Relaxed surfaces of PrS2GeTeNa (P3m1)

Miller indices refer to the conventional cell with roughly a = 4.1 Å, c = 10.6 Å. A slab's termination, or an adsorbate's site, needn't be the most stable one. Unless it was free, the lattice is the bulk crystal's, which may come from another functional.

A (01-13) slab (5 Ge, 5 Na, 5 Pr, 10 S and 5 Te atoms), relaxed in r2SCAN+rVV10 with the first 11 atoms held:
30
Lattice="4.1574 0 0 -2.0787 15.0552 0 0 0 27.4989" pbc="T T F"
Te 2.079 11.293 11.943
Ge 0 9.376 12.195
S 2.079 7.119 12.796
Pr 0 5.199 13.051
S 2.079 3.212 13.375
Na 0 1.231 13.693
Te 0 13.876 14.451
Ge 2.079 11.959 14.703
S 0 9.702 15.304
Pr 2.079 7.783 15.559
S 0 5.795 15.883
S 2.079 1.783 7.823
Pr 2.079 15.01 8.207
S 0 13.063 8.407
Na 2.079 11.247 8.743
Te 0 8.679 9.532
Ge 2.079 6.858 10.192
S 0 4.644 10.335
Pr 2.079 2.686 10.415
S 0 0.69 10.903
Na 0 13.728 11.156
Na 2.079 3.76 16.213
Te 0 1.317 16.882
Ge 0 14.418 17.178
S 2.079 12.256 17.662
Pr 0 10.432 17.934
S 2.079 8.432 18.335
Na 0 6.424 18.677
Te 2.079 3.963 19.381
Ge 0 2.162 19.531

A (11-20) slab (5 Ge, 5 Na, 5 Pr, 10 S and 5 Te atoms), relaxed in r2SCAN+rVV10 with the first 6 atoms held:
30
Lattice="7.2008 0 0 0 10.4878 0 0 0 23.8748" pbc="T T F"
Pr 0 0.048 11.937
S 2.4 1.568 11.937
Ge 4.801 3.572 11.937
Te 0 5.088 11.937
Na 2.4 7.31 11.937
S 4.801 8.918 11.937
Te 0.078 5.027 7.711
S 2.098 1.552 7.932
S 4.806 8.896 7.874
Pr 7.093 10.429 7.896
Ge 5.17 3.414 8.002
Na 2.634 7.169 7.987
Ge 1.225 3.392 9.662
Pr 3.534 0.034 9.769
S 5.986 1.62 9.756
Te 3.636 4.884 9.792
Na 6.014 7.162 9.83
S 1.127 8.903 9.844
Na 6.014 7.162 14.045
S 1.127 8.903 14.031
Pr 3.534 0.034 14.106
S 5.986 1.62 14.119
Te 3.636 4.884 14.083
Ge 1.225 3.392 14.212
S 2.098 1.552 15.943
Ge 5.17 3.414 15.873
Na 2.634 7.169 15.888
S 4.806 8.896 16.001
Pr 7.093 10.429 15.979
Te 0.078 5.027 16.163

A (01-13) slab (5 Ge, 5 Na, 5 Pr, 10 S and 5 Te atoms), relaxed in r2SCAN+rVV10 with the first 10 atoms held:
30
Lattice="4.1574 0 0 -2.0787 15.0552 0 0 0 27.342" pbc="T T F"
S 0 13.101 11.72
Na 2.079 11.12 12.038
Te 0 8.71 12.796
Ge 2.079 6.793 13.048
S 0 4.536 13.649
Pr 2.079 2.616 13.904
S 0 0.629 14.228
Na 0 13.703 14.546
Te 2.079 11.293 15.304
Ge 0 9.376 15.556
Te 0 3.659 7.917
Ge 2.079 1.863 8.463
S 2.079 14.336 8.684
Pr 0 12.436 9.019
S 2.079 10.552 9.194
Na 0 8.682 9.555
Te 2.079 6.26 10.292
Ge 0 4.417 10.529
S 2.079 1.96 11.017
Pr 0 0.002 11.356
S 2.079 7.102 16.169
Pr 0 5.207 16.404
S 2.079 3.177 16.736
Na 0 1.072 16.97
Te 0 13.939 17.795
Ge 2.079 12.089 18.008
S 0 9.641 18.605
Pr 2.079 7.892 18.795
S 0 5.79 19.254
Na 2.079 4.059 19.383

A (01-12) slab (5 Ge, 5 Na, 5 Pr, 10 S and 5 Te atoms), relaxed in r2SCAN+rVV10 with the first 6 atoms held:
30
Lattice="4.1574 0 0 0 12.7219 0 0 0 27.7147" pbc="T T F"
Na 2.079 10.782 13.716
S 0 0.065 13.795
Pr 2.079 2.077 13.869
Ge 2.079 6.341 13.854
S 0 4.01 13.998
Te 0 8.27 13.985
Na 2.079 6.649 7.909
S 0 8.577 7.906
Te 0 4.036 8.145
Pr 2.079 10.459 8.112
S 0 12.411 8.114
Ge 2.079 2.125 8.348
S 2.079 1.849 10.811
Ge 0 4.288 10.94
Na 0 8.579 10.867
S 2.079 10.613 10.869
Pr 0 12.585 10.911
Te 2.079 6.128 11.025
S 2.079 2.088 16.676
Na 0 0.048 16.852
Pr 0 4.083 16.867
S 2.079 6.018 16.977
Te 2.079 10.3 17.06
Ge 0 8.38 17.173
Na 2.079 2.141 19.694
S 0 4.173 19.724
Pr 2.079 6.185 19.691
S 0 8.056 19.685
Ge 2.079 10.672 19.83
Te 0 12.492 19.987

A (01-11) slab (10 Ge, 10 Na, 10 Pr, 20 S and 10 Te atoms), relaxed in r2SCAN+rVV10 with the first 30 atoms held:
60
Lattice="8.3148 0 0 -2.0787 11.0886 0 0 0 32.5866" pbc="T T F"
Na 2.079 9.642 12.242
Na 6.236 9.642 12.242
S 2.079 0.464 12.855
S 6.236 0.464 12.855
Pr 0 2.383 13.465
Pr 4.157 2.383 13.465
S 2.079 4.211 14.106
S 6.236 4.211 14.106
Ge 0 6.496 14.591
Ge 4.157 6.496 14.591
Te 2.079 8.319 15.234
Te 6.236 8.319 15.234
Na 0 10.811 15.647
Na 4.157 10.811 15.647
S 0 1.633 16.26
S 4.157 1.633 16.26
Pr 2.079 3.552 16.87
Pr 6.236 3.552 16.87
S 0 5.38 17.512
S 4.157 5.38 17.512
Ge 2.079 7.665 17.996
Ge 6.236 7.665 17.996
Te 0 9.488 18.639
Te 4.157 9.488 18.639
Na 0 0.891 19.052
Na 4.157 0.891 19.052
S 2.079 2.802 19.665
S 6.236 2.802 19.665
Pr 0 4.721 20.275
Pr 4.157 4.721 20.275
Ge 0.005 4.182 8.281
Te 2.078 5.889 8.488
Te 6.234 5.877 8.488
Na -0.012 8.348 8.905
Na 4.177 8.486 8.937
S 2.086 10.39 9.444
S 6.232 10.415 9.484
Pr 2.111 1.055 10.117
Pr 6.207 1.078 10.12
S 0.008 3.062 10.612
S 4.151 2.919 10.709
Ge 2.099 5.377 11.14
Ge 6.217 5.381 11.144
Te 0.002 7.164 11.904
Te 4.156 7.165 11.86
S 6.236 6.597 20.892
S 2.079 6.524 20.956
Ge -0.067 8.981 21.41
Ge 4.223 8.982 21.408
Te 6.236 10.747 22.064
Te 2.078 10.62 22.228
Na 2.059 2.064 22.45
Na 6.251 2.106 22.484
S -0.118 4.103 23.112
S 4.276 4.093 23.108
Pr 2.081 5.839 23.578
Pr 6.237 6.188 23.557
S 0.217 7.714 24.466
S 3.943 7.713 24.469
Ge 2.079 9.181 24.779
